Relaxed surfaces of PrIr3B2 (P6/mmm)

Miller indices refer to the conventional cell with roughly a = 5.5 Å, c = 3.1 Å. A slab's termination, or an adsorbate's site, needn't be the most stable one. Unless it was free, the lattice is the bulk crystal's, which may come from another functional.

A (10-11) slab with N added as an adsorbate (12 B, 18 Ir, 1 N and 6 Pr atoms), relaxed in RPBE with the first 21 atoms held:
37
Lattice="6.4086 0 0 1.5804 10.0227 0 0 0 23.5261" pbc="T T F"
Ir 4.727 2.278 6.991
B 6.599 3.112 7.117
B 4.393 8.27 7.226
Pr 3.782 5.107 7.55
Pr 1.631 9.836 7.527
Ir 3.316 0.065 7.96
Ir 2.021 2.521 7.957
Ir 7.153 5.033 8.009
Ir 6.098 7.468 8.045
B 1.715 6.93 8.626
B 4.052 2.037 8.872
Ir 3.55 7.871 9.131
Ir 6.075 2.92 9.361
B 1.673 3.873 9.592
B 5.625 8.904 9.594
Pr 1.58 0.761 10.513
Ir 4.785 0.761 10.513
Ir 2.371 5.773 10.513
Pr 5.575 5.773 10.513
Ir 7.582 8.266 10.472
Ir 3.568 3.279 10.554
B 5.533 2.671 11.419
B 3.08 7.648 11.413
Ir 5.078 8.608 11.657
Ir 1.147 3.677 11.793
B 7.103 9.56 12.185
B 2.989 4.545 12.409
Ir 6.234 1.424 12.972
Ir 5.029 4.025 12.982
Ir 3.976 6.468 13.003
Ir 2.699 8.959 13.024
Pr 7.343 6.385 13.498
Pr 2.924 1.701 13.718
B 4.524 8.353 13.9
Ir 6.368 9.182 14.049
B 6.557 3.313 14.165
N 0.878 2.336 14.761

A (10-11) slab with N added as an adsorbate (12 B, 18 Ir, 1 N and 6 Pr atoms), relaxed in RPBE with the first 21 atoms held:
37
Lattice="6.4086 0 0 1.5804 10.0227 0 0 0 23.5261" pbc="T T F"
Ir 4.727 2.278 6.991
B 6.599 3.112 7.117
B 4.393 8.27 7.226
Pr 3.782 5.107 7.55
Pr 1.631 9.836 7.527
Ir 3.316 0.065 7.96
Ir 2.021 2.521 7.957
Ir 7.153 5.033 8.009
Ir 6.098 7.468 8.045
B 1.715 6.93 8.626
B 4.052 2.037 8.872
Ir 3.55 7.871 9.131
Ir 6.075 2.92 9.361
B 1.673 3.873 9.592
B 5.625 8.904 9.594
Pr 1.58 0.761 10.513
Ir 4.785 0.761 10.513
Ir 2.371 5.773 10.513
Pr 5.575 5.773 10.513
Ir 7.582 8.266 10.472
Ir 3.568 3.279 10.554
B 5.554 2.635 11.444
B 3.068 7.665 11.431
Ir 5.042 8.625 11.635
Ir 1.149 3.633 11.73
B 7.103 9.558 12.144
B 3.047 4.594 12.324
Ir 5.01 3.971 12.989
Ir 3.984 6.473 12.992
Ir 6.151 1.468 13.096
Ir 2.635 8.933 13.081
Pr 1.024 5.908 13.909
B 4.497 8.432 13.863
Pr 2.668 2.097 13.971
Ir 6.367 9.216 13.966
B 6.566 3.255 14.321
N 1.2 3.719 15.063

A (10-11) slab with O added as an adsorbate (12 B, 18 Ir, 1 O and 6 Pr atoms), relaxed in RPBE with the first 21 atoms held:
37
Lattice="6.4086 0 0 1.5804 10.0227 0 0 0 23.5261" pbc="T T F"
Ir 4.727 2.278 6.991
B 6.599 3.112 7.117
B 4.393 8.27 7.226
Pr 3.782 5.107 7.55
Pr 1.631 9.836 7.527
Ir 3.316 0.065 7.96
Ir 2.021 2.521 7.957
Ir 7.153 5.033 8.009
Ir 6.098 7.468 8.045
B 1.715 6.93 8.626
B 4.052 2.037 8.872
Ir 3.55 7.871 9.131
Ir 6.075 2.92 9.361
B 1.673 3.873 9.592
B 5.625 8.904 9.594
Pr 1.58 0.761 10.513
Ir 4.785 0.761 10.513
Ir 2.371 5.773 10.513
Pr 5.575 5.773 10.513
Ir 7.582 8.266 10.472
Ir 3.568 3.279 10.554
B 5.552 2.634 11.442
B 3.071 7.665 11.433
Ir 5.05 8.625 11.643
Ir 1.16 3.649 11.776
B 7.112 9.562 12.139
B 3.052 4.592 12.338
Ir 5.062 4.02 12.982
Ir 3.996 6.484 13.007
Ir 6.213 1.484 13.089
Ir 2.658 8.962 13.079
Pr 2.846 1.992 13.792
Pr 1.039 6.095 13.751
B 4.518 8.442 13.872
Ir 6.383 9.251 13.972
B 6.722 3.297 14.161
O 1.237 3.689 15.036

A (10-11) slab (12 B, 18 Ir and 6 Pr atoms), relaxed in RPBE with the first 21 atoms held:
36
Lattice="6.4086 0 0 1.5804 10.0227 0 0 0 23.5261" pbc="T T F"
Ir 4.727 2.278 6.991
B 6.599 3.112 7.117
B 4.393 8.27 7.226
Pr 3.782 5.107 7.55
Pr 1.631 9.836 7.527
Ir 3.316 0.065 7.96
Ir 2.021 2.521 7.957
Ir 7.153 5.033 8.009
Ir 6.098 7.468 8.045
B 1.715 6.93 8.626
B 4.052 2.037 8.872
Ir 3.55 7.871 9.131
Ir 6.075 2.92 9.361
B 1.673 3.873 9.592
B 5.625 8.904 9.594
Pr 1.58 0.761 10.513
Ir 4.785 0.761 10.513
Ir 2.371 5.773 10.513
Pr 5.575 5.773 10.513
Ir 7.582 8.266 10.472
Ir 3.568 3.279 10.554
B 5.525 2.638 11.434
B 3.066 7.671 11.432
Ir 5.075 8.624 11.667
Ir 1.188 3.672 11.895
B 7.095 9.506 12.154
B 3.025 4.615 12.399
Ir 5.048 4.075 12.982
Ir 3.991 6.51 13.014
Ir 6.252 1.453 13.068
Ir 2.719 9.024 13.066
Pr 3.111 1.708 13.499
Pr 7.363 6.437 13.476
B 6.756 3.272 13.797
B 4.548 8.433 13.909
Ir 6.421 9.263 14.037
